Relaxed crystal structures

AlGeSe (R-3m), relaxed in HSE06+D3:
{"group": "R-3m", "cell": {"a": 3.827, "c": 33.123}, "sites": [["Al", "6c", 0, 0, 0.2465], ["Ge", "6c", 0, 0, 0.3198], ["Se", "6c", 0, 0, 0.1191]]}

GaGeSe (R-3m), relaxed in HSE06+D3:
{"group": "R-3m", "cell": {"a": 3.842, "c": 32.864}, "sites": [["Ga", "6c", 0, 0, 0.2467], ["Ge", "6c", 0, 0, 0.3201], ["Se", "6c", 0, 0, 0.1199]]}

Al2GeSe2 (P-3m1), relaxed in HSE06+D3:
{"group": "P-3m1", "cell": {"a": 3.788, "c": 19.029}, "sites": [["Ge", "2d", "1/3", "2/3", 0.0242], ["Al", "2d", "1/3", "2/3", 0.1516], ["Se", "2c", 0, 0, 0.209], ["Se", "2d", "1/3", "2/3", 0.3751], ["Al", "2c", 0, 0, 0.4333]]}

AlGeSe (P-3m1), relaxed in HSE06+D3:
{"group": "P-3m1", "cell": {"a": 3.812, "c": 11.106}, "sites": [["Ge", "2d", "1/3", "2/3", 0.041], ["Al", "2d", "1/3", "2/3", 0.2604], ["Se", "2d", "1/3", "2/3", 0.6421]]}

ScGeSe (P-3m1), relaxed in HSE06+D3:
{"group": "P-3m1", "cell": {"a": 3.84, "c": 10.359}, "sites": [["Ge", "2d", "1/3", "2/3", 0.0511], ["Sc", "2c", 0, 0, 0.2324], ["Se", "2d", "1/3", "2/3", 0.6402]]}
